Relaxed structures from a DFT study of these cases:
- the reaction Ni(OiPr)* + Cl* + iPrOH(g) → Ni(OiPr)2* + HCl(g) at a top Ni atom (originally bonded to 5 Cl) on NiCl2(10-14)
- the reaction Ni(OiPr)2* → Ni vacancy + Ni(OiPr)2(g) at a top Ni atom (originally bonded to 5 Cl) on NiCl2(10-14)
- the reaction Ni* + 2 Cl* → Ni vacancy + NiCl2(g) at a top Ni atom (originally bonded to 5 Cl) on NiCl2(10-14)
- the reaction Ni* + 2 Cl* + 2 iPrOH(g) → Ni vacancy + Ni(OiPr)2(g) + 2 HCl(g) at a top Ni atom (originally bonded to 5 Cl) on NiCl2(10-14)
- the etch reaction NiCl2(s) + 2 iPrOH(g) → Ni(OiPr)2(g) + 2 HCl(g) of bulk NiCl2 (R-3m)
- a top Ni atom (originally bonded to 5 Cl) carrying 1 OiPr (the surface has 1 Cl fewer) on NiCl2(10-14)
- a top Ni atom (originally bonded to 5 Cl) carrying 2 OiPr (the surface has 2 Cl fewer) on NiCl2(10-14)

They can include metastable forms and reference structures, such as a clean host or a free molecule. Learned potentials proposed many of the starting structures, and made any amorphous part.

A slab (C6Cl46H14Ni24O2, net moment 48 μB), relaxed in r2SCAN+rVV10 with the first 18 atoms held:
92
Lattice="12.4831 0 0 -4.6805 11.5724 0 0 0 27.5" pbc="T T F"
Cl 9.55 1.821 6
Cl 6.689 3.749 6
Cl 3.828 5.678 6
Cl 0.968 7.607 6
Cl -1.893 9.536 6
Cl 7.73 11.464 6
Cl 4.924 1.132 6.312
Cl 2.064 3.06 6.312
Cl -0.797 4.989 6.312
Cl 8.825 6.918 6.312
Cl 5.965 8.847 6.312
Cl 3.104 10.775 6.312
Ni 7.295 1.563 6.384
Ni 4.435 3.492 6.384
Ni 1.574 5.42 6.384
Ni -1.287 7.349 6.384
Ni 8.336 9.278 6.384
Ni 5.475 11.207 6.384
Ni 4.862 1.045 8.715
Cl 7.224 1.45 8.7
Cl -0.349 2.588 8.742
Ni 2.005 2.979 8.706
Cl 4.366 3.385 8.694
Ni -0.868 4.912 8.735
Cl 1.494 5.321 8.7
Cl 6.427 6.421 8.746
Ni 8.774 6.817 8.743
Cl -1.362 7.251 8.706
Cl 3.554 8.351 8.733
Ni 5.908 8.752 8.712
Cl 8.265 9.159 8.708
Cl 0.691 10.288 8.749
Ni 3.046 10.684 8.712
Cl 5.405 11.094 8.701
Cl 2.506 0.647 8.752
Cl 9.286 4.508 8.814
Ni 2.454 0.598 11.142
Cl 4.817 0.982 11.101
Ni -0.373 2.536 11.112
Cl 1.983 2.926 11.079
Cl 6.876 3.982 11.125
Cl -0.912 4.864 11.146
Cl 4.002 5.929 11.133
Ni 6.368 6.334 11.121
Ni 3.506 8.274 11.11
Cl 5.852 8.674 11.096
Ni 0.648 10.233 11.133
Cl 3.004 10.605 11.099
Cl 0.087 0.191 11.204
Cl 9.766 2.088 11.185
Cl 8.716 6.737 11.17
Cl 1.139 7.885 11.15
Cl -1.72 9.836 11.16
Ni 9.227 4.408 11.298
Ni 6.911 3.783 13.417
O 8.967 4.02 13.376
Ni 3.964 5.8 13.445
Ni 9.734 2.065 13.496
Cl -0.318 2.569 13.461
Cl 6.315 6.263 13.492
Ni 1.087 7.801 13.46
Cl 3.455 8.172 13.514
Ni -1.815 9.793 13.468
Cl 0.608 10.163 13.543
Ni -0.026 0.219 13.551
Cl 2.422 0.537 13.558
Cl 7.477 1.575 13.809
Cl -1.191 7.622 13.838
Cl 4.612 3.63 13.856
Cl 1.69 5.603 13.874
Cl 8.389 9.534 13.852
O 10.526 0.319 13.995
H 8.986 5.9 14.223
H -1.138 4.955 14.296
C 9.192 4.873 14.541
C -1.88 4.776 15.069
H 4.033 10.355 15.176
C 10.312 0.189 15.411
H 7.165 4.515 15.387
H 5.632 9.617 15.352
H 10.786 3.792 15.513
H 9.605 0.981 15.724
C 8.232 4.467 15.656
C 4.984 10.425 15.702
H -1.739 5.526 15.85
H 7.659 11.19 15.926
H -0.441 1.379 16.011
H 8.445 3.455 16.005
C 11.608 0.393 16.189
H 8.338 5.156 16.496
H 4.807 10.299 16.773
H 11.435 0.299 17.263

A slab (C6Cl46H14Ni24O2, net moment 48 μB), relaxed in r2SCAN+rVV10 with the first 18 atoms held:
92
Lattice="12.4831 0 0 -4.6805 11.5724 0 0 0 27.5" pbc="T T F"
Cl 9.55 1.821 6
Cl 6.689 3.749 6
Cl 3.828 5.678 6
Cl 0.968 7.607 6
Cl -1.893 9.536 6
Cl 7.73 11.464 6
Cl 4.924 1.132 6.312
Cl 2.064 3.06 6.312
Cl -0.797 4.989 6.312
Cl 8.825 6.918 6.312
Cl 5.965 8.847 6.312
Cl 3.104 10.775 6.312
Ni 7.295 1.563 6.384
Ni 4.435 3.492 6.384
Ni 1.574 5.42 6.384
Ni -1.287 7.349 6.384
Ni 8.336 9.278 6.384
Ni 5.475 11.207 6.384
Cl 2.509 0.648 8.749
Ni 4.862 1.049 8.714
Cl 7.225 1.454 8.7
Cl -0.355 2.582 8.744
Ni 2.001 2.977 8.707
Cl 4.362 3.388 8.696
Ni -0.87 4.906 8.739
Cl 1.491 5.318 8.703
Cl 6.427 6.425 8.746
Ni 8.776 6.813 8.742
Cl -1.361 7.245 8.708
Cl 3.557 8.356 8.732
Ni 5.911 8.756 8.71
Cl 8.268 9.158 8.708
Cl 0.698 10.293 8.746
Ni 3.05 10.69 8.709
Cl 5.407 11.098 8.7
Cl 9.286 4.503 8.815
Ni 2.454 0.597 11.142
Cl 4.817 0.991 11.1
Ni -0.386 2.512 11.115
Cl 1.968 2.92 11.082
Cl 6.869 3.994 11.116
Cl 4.001 5.939 11.132
Ni 6.369 6.34 11.116
Cl 1.144 7.893 11.143
Ni 3.506 8.28 11.108
Cl 5.854 8.683 11.099
Cl -1.7 9.839 11.145
Ni 0.655 10.242 11.128
Cl 3.012 10.613 11.098
Cl 0.092 0.161 11.182
Cl 9.747 2.072 11.196
Cl -0.916 4.844 11.154
Cl 8.72 6.733 11.168
Ni 9.224 4.397 11.302
Ni 6.904 3.81 13.407
O 8.963 4.012 13.373
Ni 3.96 5.81 13.443
Ni 12.395 0.141 13.518
Cl 2.389 0.542 13.548
Ni 9.711 2.032 13.518
Cl -0.365 2.493 13.46
Cl 6.315 6.276 13.488
Ni 1.089 7.806 13.453
Cl 3.442 8.188 13.518
Ni -1.784 9.808 13.451
Cl 0.621 10.178 13.537
Cl 7.426 1.595 13.749
Cl -1.174 7.628 13.829
Cl 8.453 9.505 13.8
Cl 4.607 3.647 13.853
Cl 1.689 5.604 13.861
O 10.523 0.312 14.096
H 9.01 5.905 14.188
H -1.129 4.936 14.266
C 9.203 4.881 14.522
H 5.895 9.198 14.514
H 4.088 10.927 14.562
C -1.867 4.771 15.046
C 5.059 11.126 15.033
H 7.173 4.551 15.373
C 5.707 9.809 15.394
H 10.788 3.789 15.495
C 8.239 4.508 15.645
H -1.713 5.526 15.819
H 6.653 9.97 15.917
H 9.048 1.349 16.035
H 8.451 3.507 16.025
H 5.042 9.251 16.057
C 9.535 0.402 16.28
H 8.345 5.219 16.467
H 10.501 0.612 16.748
H 4.218 11.461 17.004

A slab (C6Cl46H14Ni24O2, net moment 48 μB), relaxed in r2SCAN+rVV10 with the first 18 atoms held:
92
Lattice="12.4831 0 0 -4.6805 11.5724 0 0 0 27.5" pbc="T T F"
Cl 9.55 1.821 6
Cl 6.689 3.749 6
Cl 3.828 5.678 6
Cl 0.968 7.607 6
Cl -1.893 9.536 6
Cl 7.73 11.464 6
Cl 4.924 1.132 6.312
Cl 2.064 3.06 6.312
Cl -0.797 4.989 6.312
Cl 8.825 6.918 6.312
Cl 5.965 8.847 6.312
Cl 3.104 10.775 6.312
Ni 7.295 1.563 6.384
Ni 4.435 3.492 6.384
Ni 1.574 5.42 6.384
Ni -1.287 7.349 6.384
Ni 8.336 9.278 6.384
Ni 5.475 11.207 6.384
Cl 2.507 0.651 8.744
Ni 4.86 1.046 8.71
Cl 7.218 1.457 8.699
Ni 1.985 2.974 8.743
Cl 4.348 3.382 8.707
Cl 9.287 4.496 8.743
Ni -0.847 4.89 8.739
Cl 1.506 5.311 8.707
Cl 6.422 6.424 8.748
Ni 8.771 6.827 8.708
Cl -1.351 7.232 8.702
Cl 3.559 8.362 8.745
Ni 5.911 8.757 8.715
Cl 8.266 9.17 8.695
Cl 0.691 10.286 8.731
Ni 3.044 10.691 8.709
Cl 5.4 11.1 8.699
Cl -0.347 2.581 8.814
Cl 0.084 0.148 11.112
Ni 2.447 0.565 11.117
Cl 4.814 0.965 11.098
Ni 9.235 4.441 11.116
Cl 4.039 5.967 11.146
Ni 6.395 6.356 11.143
Cl 8.731 6.776 11.081
Cl 1.165 7.876 11.143
Ni 3.527 8.303 11.129
Cl 5.874 8.693 11.099
Cl -1.716 9.793 11.131
Ni 0.64 10.21 11.107
Cl 2.987 10.628 11.098
Cl 9.707 2.096 11.197
Cl 1.932 2.89 11.168
Cl 6.878 4.004 11.185
Cl -0.889 4.822 11.153
Ni -0.423 2.482 11.302
Ni 12.386 0.113 13.404
O -0.682 2.098 13.374
Ni -1.817 9.708 13.444
Cl 2.414 0.492 13.488
Ni 9.688 2.048 13.52
Ni 6.929 3.826 13.525
Cl 9.21 4.455 13.462
Ni 4.041 5.882 13.454
Cl 6.368 6.28 13.549
Ni 1.108 7.791 13.453
Cl 3.481 8.25 13.537
Cl 0.578 10.117 13.518
Cl 5.458 11.338 13.747
Cl 4.606 3.687 13.806
Cl 1.792 5.627 13.833
Cl -1.159 7.525 13.861
Cl 8.417 9.495 13.851
O 7.791 2.16 14.111
H 1.056 2.853 14.187
H -0.722 4.661 14.268
H 7.548 0.167 14.541
H 5.274 1.203 14.505
C 0.034 2.646 14.523
C 7.373 1.135 15.028
C -0.598 3.914 15.047
H 0.485 0.639 15.372
C 5.909 1.246 15.387
H 10.91 3.706 15.496
C 0.052 1.613 15.647
H 0.043 4.34 15.821
H 5.708 2.179 15.918
H 5.635 0.415 16.041
H 9.293 1.14 16.038
H 11.53 1.438 16.032
C 8.232 1.235 16.28
H 0.678 1.976 16.465
H 8.065 2.198 16.77
H 7.989 0.437 16.985

A slab (C6Cl46H14Ni24O2, net moment 48 μB), relaxed in r2SCAN+rVV10 with the first 18 atoms held:
92
Lattice="12.4831 0 0 -4.6805 11.5724 0 0 0 27.5" pbc="T T F"
Cl 9.55 1.821 6
Cl 6.689 3.749 6
Cl 3.828 5.678 6
Cl 0.968 7.607 6
Cl -1.893 9.536 6
Cl 7.73 11.464 6
Cl 4.924 1.132 6.312
Cl 2.064 3.06 6.312
Cl -0.797 4.989 6.312
Cl 8.825 6.918 6.312
Cl 5.965 8.847 6.312
Cl 3.104 10.775 6.312
Ni 7.295 1.563 6.384
Ni 4.435 3.492 6.384
Ni 1.574 5.42 6.384
Ni -1.287 7.349 6.384
Ni 8.336 9.278 6.384
Ni 5.475 11.207 6.384
Ni 4.86 1.048 8.716
Cl 7.225 1.452 8.7
Cl -0.357 2.58 8.745
Ni 1.998 2.975 8.71
Cl 4.361 3.385 8.696
Ni -0.873 4.904 8.74
Cl 1.489 5.315 8.703
Cl 6.424 6.427 8.748
Ni 8.775 6.812 8.743
Cl -1.361 7.243 8.708
Cl 3.554 8.355 8.733
Ni 5.909 8.755 8.714
Cl 8.266 9.156 8.71
Cl 0.695 10.295 8.746
Ni 3.048 10.688 8.71
Cl 5.407 11.092 8.701
Cl 2.505 0.648 8.753
Cl 9.283 4.504 8.81
Ni 2.453 0.596 11.147
Cl 4.815 0.989 11.102
Ni -0.387 2.51 11.118
Cl 1.965 2.92 11.085
Cl 6.869 3.993 11.118
Cl 3.998 5.937 11.133
Ni 6.367 6.338 11.119
Cl 1.14 7.89 11.144
Ni 3.501 8.277 11.109
Cl 5.849 8.681 11.105
Ni 0.651 10.24 11.131
Cl 3.006 10.61 11.101
Cl 0.092 0.16 11.191
Cl 9.746 2.072 11.202
Cl -0.92 4.842 11.156
Cl 8.718 6.729 11.17
Cl -1.699 9.837 11.15
Ni 9.222 4.396 11.303
Ni 6.901 3.801 13.407
O 8.961 4.006 13.378
Ni 3.956 5.803 13.443
Ni 12.384 0.139 13.53
Ni 9.708 2.033 13.527
Cl -0.366 2.491 13.466
Cl 6.309 6.275 13.489
Ni 1.084 7.802 13.456
Cl 3.434 8.182 13.519
Ni -1.783 9.811 13.46
Cl 0.622 10.175 13.542
Cl 2.398 0.542 13.552
Cl 7.425 1.588 13.747
Cl -1.177 7.628 13.836
Cl 8.455 9.508 13.816
Cl 4.605 3.64 13.855
Cl 1.682 5.599 13.859
O 10.519 0.322 14.127
H 9.007 5.9 14.189
H -1.131 4.934 14.268
C 9.201 4.876 14.526
H 5.903 9.195 14.486
H 4.082 10.906 14.519
C -1.869 4.769 15.048
C 5.036 11.105 15.022
H 7.172 4.546 15.375
C 5.691 9.789 15.373
H 10.789 3.788 15.499
C 8.238 4.505 15.649
H -1.715 5.525 15.82
H 6.625 9.952 15.916
H 8.978 1.296 16.048
H 8.451 3.505 16.03
H 5.02 9.212 16.012
C 9.465 0.348 16.283
H 8.343 5.219 16.47
H 10.412 0.551 16.789
H 4.129 11.38 16.97

A molecule (C6H14NiO2, net moment 2 μB), relaxed in r2SCAN+rVV10:
23
C6H14NiO2
Ni -1.546 0.132 -0.431
O -1.156 1.746 -0.784
C -0.076 2.645 -0.795
C 0.682 2.567 0.52
C 0.816 2.355 -1.991
H -0.502 3.652 -0.903
H 1.488 3.303 0.548
H 1.117 1.571 0.636
H 0.011 2.751 1.359
H 1.249 1.356 -1.895
H 1.628 3.082 -2.053
H 0.24 2.395 -2.916
O -1.655 -1.507 0.001
C -0.896 -2.561 0.536
C 0.418 -2.693 -0.218
C -0.685 -2.335 2.024
H -1.483 -3.479 0.393
H 0.991 -3.547 0.148
H 1.015 -1.787 -0.078
H 0.235 -2.825 -1.284
H -0.101 -1.425 2.18
H -0.148 -3.175 2.471
H -1.643 -2.223 2.533

A molecule (C6H14NiO2, net moment 2 μB), relaxed in r2SCAN+rVV10:
23
C6H14NiO2
Ni -0.292 0.286 0.513
O -0.728 1.656 -0.391
C -1.573 2.087 -1.428
C -2.906 1.362 -1.352
C -0.881 1.879 -2.766
H -1.741 3.163 -1.277
H -2.756 0.291 -1.51
H -3.365 1.507 -0.373
H -3.593 1.731 -2.116
H 0.084 2.385 -2.778
H -1.492 2.271 -3.582
H -0.716 0.812 -2.935
O 0.185 -1.087 1.392
C 1.28 -1.659 2.061
C 1.657 -2.964 1.376
C 2.44 -0.68 2.112
H 0.953 -1.88 3.088
H 2.466 -3.461 1.913
H 1.986 -2.765 0.354
H 0.798 -3.634 1.339
H 2.777 -0.45 1.097
H 3.281 -1.1 2.668
H 2.136 0.25 2.596

A molecule (C6H14NiO2), relaxed in r2SCAN+rVV10:
23
C6H14NiO2
Ni 0.025 -0.947 0.981
O -1.145 0.24 1.288
C -0.885 1.624 1.429
C 0.535 1.92 1.879
C -1.923 2.158 2.41
H -1.062 2.089 0.448
H 1.256 1.532 1.157
H 0.727 1.45 2.846
H 0.692 2.997 1.979
H -1.77 1.709 3.393
H -2.929 1.916 2.069
H -1.83 3.241 2.5
O 1.032 -1.438 -0.29
C 0.535 -1.989 -1.501
C -0.077 -0.877 -2.338
C 1.715 -2.648 -2.201
H -0.23 -2.748 -1.289
H -0.45 -1.273 -3.285
H 0.673 -0.112 -2.548
H -0.908 -0.414 -1.802
H 2.479 -1.903 -2.424
H 1.386 -3.109 -3.133
H 2.155 -3.418 -1.567

A molecule (C6H14NiO2), relaxed in r2SCAN+rVV10:
23
C6H14NiO2
Ni -0.229 1.109 -0.388
O -1.154 0.006 -1.28
C -2.388 -0.543 -0.843
C -2.108 -1.663 0.147
C -3.109 -1.047 -2.085
H -3 0.229 -0.358
H -1.57 -1.277 1.015
H -1.498 -2.435 -0.326
H -3.042 -2.112 0.488
H -2.51 -1.815 -2.576
H -3.275 -0.232 -2.789
H -4.075 -1.474 -1.809
O 0.732 1.263 1
C 2.041 0.756 1.17
C 2.814 1.811 1.955
C 2.721 0.404 -0.14
H 1.958 -0.147 1.794
H 2.912 2.719 1.359
H 2.292 2.056 2.88
H 3.81 1.44 2.199
H 2.146 -0.349 -0.682
H 3.724 0.009 0.04
H 2.807 1.292 -0.771
